Relaxed structures: amorphous Si30Se40S30

A learned potential made each cell by melting and quenching, and DFT then relaxed it at 0 K.

A cell of the glass, with its volume free (30 S, 40 Se and 30 Si atoms), relaxed in r2SCAN+rVV10:
100
Lattice="14.1664 0 0 0 14.1664 0 0 0 14.1664" pbc="T T T"
S 9.314 10.098 0.026
S 3.013 11.769 0.135
Si 8.654 2.447 0.363
Se 3.714 6.799 0.428
S 9.623 0.594 0.71
S 5.406 13.881 0.676
Si 10.777 8.765 0.839
Si 3.043 4.665 0.931
Si 7.422 10.09 1.026
Se 0.778 5.016 1.073
Se 13.093 1.431 1.306
S 2.27 0.86 1.407
Si 3.516 13.299 1.507
Si 12.474 11.857 1.629
S 12.397 9.736 1.891
S 7.419 3.077 1.994
S 9.948 7.21 2.008
S 6.76 8.372 2.116
Si 11.098 0.813 2.237
Si 0.526 0.325 2.524
S 7.221 11.565 2.533
S 4.013 3.725 2.584
Se 0.37 12.194 2.599
Se 11.03 12.87 3.096
Se 3.843 10.235 3.27
Si 6.124 9.958 3.394
Se 3.692 12.552 3.696
Si 8.336 2.34 3.76
Se 10.609 2.413 3.807
Si 10.371 7.816 4.044
Se 0.589 3.512 4.101
Se 12.453 6.939 4.133
Se 2.895 6.514 4.241
Se 7.462 0.241 4.328
Si 2.778 4.257 4.261
S 10.005 9.905 4.403
Se 0.729 1.212 4.663
S 8.847 7.035 5.319
Se 4.196 1.442 5.431
Se 7.429 3.625 5.414
Se 0.923 9.21 5.434
S 6.477 9.732 5.457
Si 8.505 9.104 5.692
Si 6.44 1.63 5.85
S 3.672 3.516 6.064
Si 13.388 7.784 6.052
Se 9.309 13.221 6.139
Si 2.021 7.369 6.204
Se 12.778 14.041 6.893
Se 11.077 4.994 6.987
Se 0.387 6.138 7.133
S 11.971 8.701 7.257
Se 3.893 7.48 7.507
Se 11.258 12.326 7.456
Se 8.944 9.751 7.84
S 6.689 0.979 7.86
Si 8.728 0.359 7.962
Se 9.99 2.273 8.05
Se 11.354 6.766 8.398
Si 12.036 1.363 8.505
S 13.369 2.992 8.554
S 2.002 10.441 8.594
S 5.552 10.297 8.719
S 6.838 6.854 8.751
Se 1.411 0.116 8.878
Se 3.742 0.372 8.851
Si 7.177 8.943 9.022
Si 3.708 9.218 9.004
Si 0.826 2.168 9.743
Se 2.556 3.652 9.697
Si 10.835 12.819 9.816
Se 8.619 13.228 9.855
S 12.086 0.264 10.374
S 9.638 5.662 10.597
S 13.902 8.553 10.616
Si 1.395 9.927 10.579
Si 7.825 6.791 10.656
Se 11.163 10.88 10.884
Se 4.438 0.595 11.045
S 7.962 8.884 11.01
S 8.239 2.519 11.157
Se 3.337 8.901 11.247
Se 5.34 12.598 11.406
Se 0.753 11.9 11.576
S 1.286 5.924 11.837
Si 1.919 3.88 11.884
Se 0.301 2.261 11.984
Si 8.619 4.436 11.988
Se 6.727 5.676 12.313
Si 12.93 11.148 12.39
Si 13.384 8.877 12.682
Se 7.064 1.935 12.953
Se 11.577 7.594 13.166
Se 3.63 3.346 13.308
S 6.147 10.4 13.511
Si 4.979 12.198 13.596
Se 9.983 4.131 13.811
Si 1.571 6.647 13.82
S 12.162 12.562 13.806
S 0.884 8.655 14.012

A cell of the glass, with its volume free (30 S, 40 Se and 30 Si atoms), relaxed in r2SCAN+rVV10:
100
Lattice="14.6484 0 0 0 14.6484 0 0 0 14.6484" pbc="T T T"
S 13.167 5.527 0.028
S 8.836 2.073 0.128
Se 6.028 14.237 0.08
Si 7.198 3.413 0.348
Se 7.585 9.044 0.336
S 12.585 2.246 0.435
S 2.902 10.855 0.474
S 8.139 5.259 0.898
S 10.563 10.329 1.138
S 9.585 13.656 1.147
Se 1.128 3.17 1.192
Se 14.14 10.435 1.41
Se 6.592 10.704 1.628
Se 5.565 2.931 1.834
Si 5.63 0.652 2.042
Si 13.962 2.072 2.05
Se 14.289 14.51 2.409
Se 3.511 14.628 2.544
Se 7.201 14.562 3.531
Se 6.977 7.662 3.55
Si 6.198 9.782 3.74
Se 13.263 3.223 3.891
Se 3.973 10.365 3.887
S 10.37 0.777 4.05
Se 8.278 3.692 4.151
Si 0.301 14.629 4.591
Si 3.528 0.69 4.74
S 1.45 12.818 4.68
Si 12.074 1.641 5.001
S 4.897 2.301 5.015
Se 10.485 9.056 4.991
S 1.634 1.54 5.206
Se 7.239 11.057 5.317
Si 9.296 2.039 5.412
S 9.005 5.415 5.374
Si 6.184 0.65 5.454
S 2.517 7.494 5.457
Si 7.309 6.688 5.605
S 13.782 10.791 5.619
S 13.269 0.114 5.899
Si 3.357 9.414 5.872
Se 5.541 5.373 6.166
Se 4.564 13.845 6.158
Si 8.714 9.65 6.32
Si 0.759 11.852 6.452
Se 11.036 2.816 6.657
Si 4.039 6.94 6.85
Se 7.889 0.994 6.911
Se 11.661 8.284 6.888
Se 10.921 12.047 6.907
S 7.967 7.885 7.242
S 4.932 8.849 7.177
Si 12.489 10.381 7.263
S 2.305 10.653 7.258
S 0.502 13.277 8.009
Se 9.271 10.924 8.154
S 2.989 6.114 8.503
S 4.939 3.057 8.661
Se 11.543 13.881 9.148
Se 9.77 5.692 9.176
Si 13.529 12.775 9.344
S 12.974 3.915 9.351
Se 13.303 10.477 9.375
Si 4.433 4.929 9.537
S 9.769 2.26 9.866
S 2.155 1.114 10.062
Si 10.978 3.984 10.133
Se 6.127 6.372 10.051
Se 3.557 12.556 10.185
Si 3.856 2.362 10.363
Si 8.1 5.342 10.682
Se 12.406 0.45 11.094
S 14.169 13.683 11.146
Se 8.129 3.082 11.239
S 3.275 4.239 11.191
Se 14.434 6.481 11.305
Si 13.392 4.457 11.379
Si 3.292 14.497 11.356
S 5.032 1.074 11.582
Se 4.582 11.371 11.96
S 11.422 4.377 12.179
S 8.689 6.576 12.348
Se 8.702 13.942 12.35
S 0.062 3.119 12.415
Se 0.852 10.712 12.409
Se 6.041 4.149 13.125
Se 12.538 8.667 13.079
Se 8.289 11.688 13.108
Si 2.718 11.777 13.201
Se 12.02 12.234 13.397
Se 2.427 14.039 13.424
Si 14.106 7.046 13.5
Si 7.2 6.012 13.769
Se 5.746 7.729 14.147
Si 14.082 3.604 14.384
Si 8.252 0.031 14.466
Se 1.43 7.621 14.505
Si 1.098 9.875 14.514
Si 10.063 12.002 14.529
Si 12.382 10.346 14.631

A cell of the glass, with its volume free (30 S, 40 Se and 30 Si atoms), relaxed in r2SCAN+rVV10:
100
Lattice="14.3478 0 0 0 14.3478 0 0 0 14.3478" pbc="T T T"
S 4.901 12.711 0.048
Si 11.381 8.7 0.101
Se 1.446 11.769 0.356
Se 6.596 6.737 0.478
S 12.416 6.842 0.464
Se 12.563 3.265 0.712
S 12.462 10.418 0.83
Si 8.837 6.714 0.977
Si 10.672 0.037 1.236
S 9.56 8.727 1.21
Si 2.5 9.92 1.184
Se 4.136 2.797 1.378
Si 3.319 12.472 1.442
Si 2.227 1.468 1.648
Se 1.018 8.278 1.576
S 9.6 1.772 1.793
Se 9.358 12.778 2.11
Se 12.732 14.233 2.28
Si 13.64 9.607 2.407
S 6.447 0.149 2.516
Si 13.113 2.085 2.61
S 7.07 3.592 2.618
S 2.914 14.109 2.708
Se 3.088 4.684 2.846
Se 9.581 5.572 2.845
Si 5.723 2.026 3.007
Se 3.677 10.792 2.951
Si 8.587 0.373 3.144
Se 0.941 2.27 3.305
Se 0.404 5.57 3.423
S 14.277 11.32 3.508
Se 4.755 6.033 3.756
Se 12.336 8.331 3.755
Si 6.143 4.287 4.413
S 7.251 8.133 4.351
Se 12.09 3.031 4.459
Si 8.538 6.467 4.681
S 9.587 10.668 4.735
Si 14.063 7.279 4.791
Se 7.566 11.624 4.82
S 5.056 2.534 4.972
Se 8.91 0.862 5.22
Si 13.822 4.398 5.167
Se 1.634 8.49 5.194
Si 0.612 10.531 5.362
Si 8.676 9.025 5.71
S 7.573 4.92 5.831
S 9.916 7.318 6.066
Se 1.936 12.242 6.069
S 13.143 6.092 6.32
Se 1.081 3.353 6.422
S 13.317 10.238 6.679
Si 7.681 11.863 7.114
Se 13.003 13.77 7.54
Se 9.247 13.418 7.645
Se 8.056 9.692 7.806
S 5.776 12.58 7.77
Si 0.725 12.858 7.913
Se 4.567 6.596 7.992
Se 13.942 3.229 8.248
S 3.73 9.967 8.206
Si 14.223 9.669 8.554
S 1.742 0.246 8.651
S 1.054 7.881 8.71
Si 14.093 1.01 8.753
Si 3.19 8.096 9.082
S 12.296 9.144 9.324
Si 5.09 11.222 9.271
S 0.711 11.386 9.491
S 9.685 1.844 9.755
Se 9.237 12.734 10.012
Se 4.671 3.639 10.062
Si 4.97 5.894 10.128
Se 8.606 3.795 10.216
Se 6.449 9.845 10.528
Se 4.015 12.71 10.601
S 6.52 0.871 10.833
Se 13.153 0.965 10.831
Si 8.635 0.394 10.864
Se 7.118 6.371 10.933
Si 6.628 2.976 11.072
Se 12.552 6.032 11.235
Se 3.461 7.255 11.196
Si 12.571 8.327 11.254
Se 14.152 3.031 11.529
S 3.13 11.026 11.729
Se 10.767 9.226 12.328
Se 0.161 8.639 12.436
S 6.613 10.89 12.472
S 8.817 0.296 12.978
Si 7.336 5.462 13.07
Si 13.727 6.578 13.107
S 6.462 3.53 13.153
Si 4.621 10.919 13.225
Se 10.991 14.168 13.34
Se 9.575 5.515 13.516
Se 1.121 5.154 13.684
Si 0.072 3.072 13.764
S 1.349 1.342 14.075
S 3.976 9.114 14.215

A cell of the glass, with its volume free (30 S, 40 Se and 30 Si atoms), relaxed in r2SCAN+rVV10:
100
Lattice="14.5764 0 0 0 14.5764 0 0 0 14.5764" pbc="T T T"
Si 9.433 10.678 0.097
Se 2.139 6.635 0.275
Se 13.759 11.26 0.274
Se 5.002 0.091 0.522
Si 1.364 4.507 0.51
Se 9.59 8.548 0.927
S 10.368 12.239 1.23
Se 3.008 11.776 1.397
Se 2.94 14.16 1.415
S 13.746 1.059 2.017
Si 13.929 3.21 2.019
Si 5.855 6.986 2.133
S 6.469 14.327 2.147
Se 4.792 8.953 2.516
S 1.302 3.916 2.553
S 4.716 5.279 2.665
Se 7.706 3.068 2.8
S 7.64 6.605 3.239
S 0.898 9.491 3.18
Si 6.228 1.444 3.457
S 12.512 3.653 3.547
Si 2.192 11.252 3.46
S 4.253 2.185 3.628
Si 6.545 4.814 3.671
Si 12.864 1.558 3.886
Se 12.051 10.489 3.968
S 0.61 12.579 4.064
Si 14.261 10.719 4.432
Se 11.003 0.414 4.459
Si 3.994 8.709 4.672
Se 2.263 7.207 4.932
S 3.504 10.764 5.101
S 3.121 13.921 5.24
S 6.527 0.68 5.407
Si 4.349 0.923 5.4
Se 14.454 1.142 5.485
S 6.35 4.441 5.746
Se 9.355 8.957 5.822
Si 11.104 10.396 6.032
S 9.825 5.217 6.093
Se 5.7 8.228 6.099
Se 10.852 1.602 6.54
Si 5.261 6.047 6.632
Se 12.653 7.261 6.562
Se 3.008 5.79 6.707
Se 0.096 10.499 6.711
Si 10.357 7.132 6.816
S 10.707 12.298 6.876
Si 13.08 2.007 7.048
Se 13.608 4.275 7.078
S 3.76 2.096 7.174
Se 12.726 9.462 7.524
Se 7.186 11.708 7.881
Se 3.83 13.079 8.139
Si 9.413 4.933 8.209
Si 9.369 11.854 8.532
Si 4.285 0.714 8.679
Se 6.01 6.039 8.817
S 9.69 6.94 8.816
S 0.837 14.49 8.782
Se 6.554 0.862 8.898
Se 7.398 4.152 8.953
Si 13.731 1.178 9.168
Si 12.903 4.394 9.236
Se 10.772 3.457 9.337
Se 10.146 9.975 9.541
Si 7.051 13.331 9.523
S 3.907 10.096 9.73
S 0.97 8.483 9.83
Se 9.263 13.58 9.999
S 12.739 6.353 10.107
S 12.237 14.531 10.076
Si 4.021 12.193 10.237
Se 7.919 9.512 10.424
Se 14.097 2.977 10.541
S 3.416 1.377 10.556
Si 1.806 14.565 10.688
Si 14.458 7.154 11.113
Si 2.623 9.045 11.074
Se 13.636 11.632 11.081
Se 5.926 12.677 11.383
S 2.421 12.712 11.509
S 1.073 5.486 11.63
S 3.997 7.512 11.654
Si 13.324 13.81 11.776
Se 8.244 7.777 11.929
S 0.441 0.438 12.301
Si 2.802 6.116 12.715
Se 13.273 8.279 12.711
Se 10.588 10.885 12.725
S 4.083 4.428 12.839
Si 14.328 10.317 12.85
Se 2.006 9.901 13.092
S 12.042 14.153 13.453
Se 2.588 3.057 13.755
Si 7.77 8.525 14.1
Si 11.755 12.167 14.16
Se 7.182 10.729 14.277
Se 13.735 4.13 14.538
Se 6.22 6.918 14.454

A cell of the glass, with its volume free (30 S, 40 Se and 30 Si atoms), relaxed in r2SCAN+rVV10:
100
Lattice="14.6194 0 0 0 14.6194 0 0 0 14.6194" pbc="T T T"
S 8.113 4.02 0.022
S 13.981 3.414 0.118
Si 2.762 1.613 0.365
Se 4.75 0.635 0.8
S 5.484 6.926 0.911
S 10.242 12.437 0.862
S 0.586 10.105 0.98
S 6.774 12.565 1.232
S 10.961 3.875 1.615
Si 3.471 6.827 1.592
Se 13.29 6.99 1.685
Si 8.907 3.354 1.886
Si 8.594 11.762 2.032
S 8.454 9.62 2.052
Se 8.634 1.151 2.445
Se 1.842 1.605 2.471
Si 3.576 0.16 2.732
Se 12.154 8.903 2.681
S 3.36 5.12 2.849
Se 3.09 12.556 2.802
Se 2.854 8.447 3.076
S 8.118 4.219 3.683
Si 8.95 9.401 4.12
Se 8.765 12.597 4.14
Si 2.479 6.523 4.22
Si 8.607 2.277 4.427
Se 14.342 11.12 4.451
S 4.356 0.782 4.631
S 9.656 7.43 4.588
Se 0.366 5.775 4.742
Se 10.495 11.016 4.67
Se 13.072 9.107 4.783
Si 3.367 12.469 5.077
Se 10.691 2.08 5.426
Se 7.111 9.467 5.459
Se 5.308 13.567 5.484
Se 3.339 10.335 5.85
Se 7.324 1.582 6.173
Se 11.709 4.851 6.24
S 3.299 6.626 6.181
Si 8.27 7.635 6.194
Si 1.216 11.153 6.163
S 1.665 13.249 6.15
Si 1.588 5.418 6.632
S 2.14 3.345 6.666
Se 6.903 5.906 6.778
Si 9.34 1.64 7.243
Se 12.875 13.16 7.46
Se 12.602 6.628 7.664
Se 0.376 10.043 7.966
S 9.216 7.941 8.09
Se 12.868 2.043 8.246
S 9.776 14.429 8.226
Si 11.424 3.848 8.277
Si 3.038 3.428 8.587
Se 0.614 5.885 8.632
S 5.169 3.279 8.722
Si 7.384 7.04 8.707
Se 9.296 3.307 8.795
Si 11.836 0.071 8.854
Si 13.918 11.782 8.953
Se 5.77 14.329 9.135
Se 5.801 8.604 9.246
S 2.684 5.29 9.507
S 11.877 5.546 9.498
S 2.521 1.596 9.584
Si 4.627 1.559 9.851
Se 12.461 10.838 10.44
Se 0.639 12.983 10.355
S 7.484 5.969 10.54
Se 11.889 14.499 11.147
Si 6.183 7.542 11.208
Si 6.367 14.533 11.315
S 14.589 3.324 11.531
Si 13.279 12.713 11.466
S 8.425 0.371 11.659
S 5.165 1.57 11.914
S 4.378 6.926 12.152
S 0.754 9.475 12.42
Se 5.919 12.558 12.369
Se 11.03 3.53 12.553
Se 13.501 6.417 12.626
Si 13.196 4.182 12.913
Se 7.133 8.736 12.918
Si 0.874 2.741 13.367
Se 1.376 0.538 13.512
Se 9.373 11.681 13.568
S 8.087 0.449 13.713
Se 13.519 12.575 13.708
Si 5.136 8.089 13.778
Se 11.93 9.479 13.841
Si 14.04 10.348 13.84
Si 7.536 12.993 13.904
S 2.778 3.519 14.009
S 10.17 6.717 14.245
Si 1.839 9.044 14.225
Si 12.242 7.277 14.305
Se 3.917 9.965 14.297
Si 10.161 4.597 14.395
Se 1.948 6.777 14.494

A cell of the glass, with its volume free (30 S, 40 Se and 30 Si atoms), relaxed in r2SCAN+rVV10:
100
Lattice="14.5828 0 0 0 14.5828 0 0 0 14.5828" pbc="T T T"
Se 9.141 9.256 0
Si 12.455 13.89 0.158
Se 5.348 1.733 0.428
Se 14.356 12.715 0.581
Se 10.578 5.595 0.713
S 13.014 9.224 1.04
Se 10.913 12.372 0.95
S 12.513 1.243 1.06
Se 8.242 5.596 1.114
Se 4.563 11.645 1.224
Se 7.83 14.33 1.351
Si 8.158 7.837 1.489
Se 5.882 8.113 1.515
Si 12.821 11.309 1.56
Se 3.878 4.637 2.366
Si 4.58 2.448 2.456
Se 1.61 9.092 2.548
Si 5.687 10.144 2.542
S 2.889 1.164 2.826
S 7.613 10.99 2.943
S 4.829 13.104 2.886
Si 13.95 9.172 2.98
Si 6.946 12.994 2.96
S 9.87 1.74 3.149
Si 7.904 0.957 3.297
Se 9.475 8.364 3.28
S 0.4 4.614 3.409
S 1.726 12.391 3.704
Se 6.413 2.641 3.791
Se 13.03 11.071 3.823
Si 2.422 4.639 4.122
Si 2.443 10.441 4.194
S 0.134 0.852 4.346
S 13.317 7.65 4.35
Se 4.635 9.926 4.552
S 7.591 13.979 4.733
Se 12.248 3.34 4.766
Si 2.206 1.214 4.854
Si 0.195 6.167 4.86
Se 6.42 6.289 4.91
Si 8.497 7.224 4.981
Si 10.573 1.864 5.149
Se 2.419 6.678 5.144
Se 10.129 5.686 5.259
S 11.526 0.051 5.808
Se 2.802 3.177 5.839
Si 1.536 12.619 5.822
Si 13.619 0.462 6.159
S 8.863 2.39 6.343
Se 1.856 10.421 6.413
Se 3.045 14.281 6.363
S 8.241 8.474 6.692
Si 12.868 3.702 6.917
Se 14.158 12.966 6.937
Si 9.429 4.37 6.991
Se 14.016 5.668 6.971
Si 6.84 6.905 7.089
Se 14.119 1.983 7.779
S 5.183 7.977 7.926
Se 7.656 5.111 8.292
Se 11.167 3.872 8.431
S 10.711 7.245 8.949
Se 1.954 7.538 8.956
Se 13.216 9.593 9.161
Si 4.124 7.07 9.528
Se 8.343 12.023 9.47
S 2.038 11.025 9.845
S 4.378 4.994 9.887
S 9.122 8.223 9.857
S 1.602 14.581 9.879
Si 12.292 7.82 10.285
Se 6.362 11.249 10.322
S 13.599 6.135 10.376
Si 0.164 10.345 10.664
Si 0.877 7.049 10.925
Si 1.473 12.744 10.954
Se 9.73 11.55 11.333
S 14.073 12.184 11.488
Se 4.321 1.831 11.569
Se 4.636 7.878 11.609
Si 2.445 0.574 11.742
S 9.318 5.317 11.736
Si 9.54 7.46 11.8
Si 3.943 5.719 11.874
Se 1.722 5.482 12.335
S 11.507 8.169 12.264
Se 0.537 8.836 12.316
S 8.54 13.031 12.486
Se 0.828 1.894 12.632
Se 6.598 12.095 12.644
S 2.725 13.234 12.624
S 11.927 14.537 12.757
Se 12.522 3.723 12.914
S 7.985 8.411 12.898
Si 10.381 4.423 13.354
S 5.01 4.773 13.436
Si 4.016 2.866 13.575
Se 9.4 2.392 13.742
Si 11.618 1.806 13.783
S 2.005 2.741 14.321
